Relaxed structures from a DFT study of C on O's site in Al2O3 (R-3c)

They can include metastable forms, forms that only their symmetry keeps from distorting, and reference structures, such as a clean host or a free molecule. Many lattices were held, and may come from another functional. Learned potentials proposed many of the starting structures, and made any amorphous part.

A supercell with the defect (76 Al, 1 C and 113 O atoms, charge +1, net moment 1 μB), relaxed in HSE06:
190
Lattice="4.7596 10.9917 -4.3321 7.1393 -9.6178 -4.3321 -11.8989 -1.374 -4.3321" pbc="T T T"
Al 0.003 -0.004 -11.092
Al -0.002 -2.749 -10.606
Al -2.378 1.368 -10.585
Al 2.382 1.379 -10.594
O -3.102 -2.862 -9.755
O 1.646 -2.864 -9.753
O -0.727 -1.258 -9.773
O 4.03 -1.259 -9.755
O -3.3 -0.005 -9.752
O 1.459 0.005 -9.772
O -0.726 1.267 -9.759
O 4.037 1.267 -9.752
O 1.646 2.86 -9.752
O -3.102 -5.387 -9.746
O -0.916 -4.12 -9.745
O 6.218 0 -9.745
O -3.099 2.852 -9.733
O -0.916 4.122 -9.75
O -3.081 5.381 -9.722
Al -4.747 -5.504 -8.906
Al 0.001 -5.483 -8.901
Al -2.374 -1.372 -8.921
Al 2.373 -1.368 -8.933
Al 7.146 -1.377 -8.905
Al -4.751 2.725 -8.888
Al -0.004 2.748 -8.907
Al 4.753 2.746 -8.891
Al -2.372 6.874 -8.892
Al -4.762 -8.249 -8.43
Al -2.383 -4.114 -8.431
Al 2.378 -4.113 -8.423
Al -4.759 -0.008 -8.418
Al -0.005 0.016 -8.449
Al 4.762 -0.006 -8.428
Al 9.526 -0.002 -8.427
Al -2.378 4.121 -8.407
Al 2.358 4.111 -8.423
Al -4.752 8.245 -8.423
O -3.837 -9.619 -7.596
O -6.417 -8.356 -7.593
O -1.649 -8.35 -7.574
O -4.034 -6.761 -7.588
O -6.206 -5.491 -7.579
O -1.46 -5.497 -7.583
O -4.027 -4.23 -7.582
O 5.476 -4.239 -7.584
O -6.398 -2.625 -7.573
O -1.649 -2.621 -7.607
O 3.119 -2.623 -7.6
O 7.868 -2.64 -7.58
O -3.835 -1.375 -7.582
O 5.689 -1.376 -7.587
O 10.446 -1.384 -7.595
O 0.924 -1.348 -7.628
O -6.411 -0.113 -7.57
O -1.651 -0.105 -7.598
O 3.108 -0.097 -7.593
O 7.876 -0.116 -7.584
O -4.033 1.48 -7.571
O 0.723 1.492 -7.59
O 5.495 1.451 -7.581
O 10.247 1.487 -7.591
O -6.216 2.739 -7.56
O -1.462 2.748 -7.577
O 3.292 2.738 -7.583
O 8.062 2.749 -7.575
O -4.03 4.005 -7.568
O 0.712 4.008 -7.582
O -6.408 5.601 -7.586
O -1.652 5.61 -7.569
O 3.042 5.576 -7.563
O -3.845 6.866 -7.585
O 0.912 6.878 -7.579
O -6.405 8.12 -7.608
O -1.657 8.135 -7.58
O -4.029 9.733 -7.588
O 0.756 -6.723 -7.504
O 3.255 -5.491 -7.528
O 0.737 -4.233 -7.547
O 5.485 3.899 -7.526
Al 2.44 -6.976 -6.825
Al 0.005 -2.705 -6.792
Al 4.768 -2.733 -6.756
Al -7.102 -6.877 -6.721
Al -2.395 -6.874 -6.737
Al 9.521 -2.752 -6.744
Al -4.75 -2.743 -6.73
Al -7.139 1.367 -6.725
Al -2.38 1.371 -6.75
Al 2.367 1.39 -6.743
Al 7.144 1.36 -6.734
Al 4.685 5.372 -6.697
Al -4.761 5.493 -6.737
Al 0 5.499 -6.735
Al -2.383 9.62 -6.739
Al -4.757 -5.487 -6.257
Al 4.757 -5.485 -6.26
Al -7.145 -1.374 -6.251
Al -2.387 -1.369 -6.275
Al 7.149 -1.374 -6.26
Al 2.401 -1.315 -6.307
Al -0.002 2.755 -6.262
Al -2.379 6.868 -6.251
Al 2.378 6.862 -6.26
Al 2.375 -9.636 -6.247
Al -0.084 -5.453 -6.249
Al -9.515 2.743 -6.248
Al -4.761 2.747 -6.248
Al 4.768 2.696 -6.242
Al 7.201 6.796 -6.211
O -0.802 -3.952 -5.474
O 1.471 -2.653 -5.5
O 6.392 8.294 -5.49
O 4.023 -9.716 -5.417
O 1.651 -8.052 -5.422
O 6.388 -8.127 -5.425
O -0.93 -6.856 -5.399
O 3.749 -6.804 -5.406
O -3.116 -5.607 -5.421
O 6.401 -5.607 -5.416
O -5.489 -4.007 -5.413
O 4.054 -3.987 -5.431
O -8.073 -2.757 -5.411
O -3.311 -2.737 -5.416
O 6.23 -2.748 -5.414
O -10.255 -1.505 -5.421
O -5.497 -1.484 -5.408
O -0.73 -1.452 -5.445
O 4.041 -1.48 -5.421
O -7.867 0.112 -5.405
O -3.105 0.112 -5.426
O 1.653 0.133 -5.429
O 6.414 0.102 -5.41
O -10.447 1.369 -5.415
O -5.679 1.381 -5.383
O -0.922 1.382 -5.417
O 3.835 1.363 -5.406
O -7.859 2.637 -5.387
O -3.114 2.639 -5.4
O 1.648 2.641 -5.412
O 6.417 2.613 -5.397
O -5.49 4.232 -5.397
O -0.73 4.233 -5.411
O 4.024 4.194 -5.39
O -3.307 5.49 -5.405
O 1.452 5.496 -5.405
O 6.221 5.468 -5.392
O 4.037 6.732 -5.433
O -0.731 6.758 -5.411
O 1.655 8.357 -5.421
O 3.836 9.612 -5.426
O 1.341 -5.302 -4.892
Al 4.74 -8.234 -4.567
Al -2.406 -4.12 -4.566
Al 2.483 -3.859 -4.609
Al -9.522 -0.005 -4.576
Al -4.753 -0.015 -4.579
Al 0.012 0.018 -4.584
Al 4.763 0.003 -4.566
Al -2.372 4.122 -4.579
Al 2.368 4.118 -4.56
Al 4.759 8.224 -4.595
Al -0.029 -2.691 -4.182
Al -4.767 -2.746 -4.088
Al 4.83 -2.721 -4.087
Al -7.139 1.38 -4.072
Al -2.355 1.361 -4.115
Al 2.383 1.376 -4.088
Al 0 5.496 -4.09
Al 4.768 5.483 -4.072
Al 2.37 -6.848 -4.001
C 0.839 -4.489 -3.657
O -1.641 -2.866 -3.261
O 0.733 -1.273 -3.273
O -1.451 -0.008 -3.258
O -3.997 1.217 -3.265
O 3.145 -5.372 -3.197
O 3.145 -2.834 -3.25
O -4.033 -1.269 -3.247
O -6.208 0.014 -3.231
O 3.301 -0.003 -3.245
O 0.726 1.26 -3.249
O -1.674 2.859 -3.241
O 3.106 2.856 -3.232
O 0.917 4.121 -3.243
O 3.113 5.377 -3.243
Al -2.378 -1.382 -2.415
Al 2.373 -1.376 -2.407
Al -0.006 2.749 -2.408
Al -0.011 -0.001 -1.932
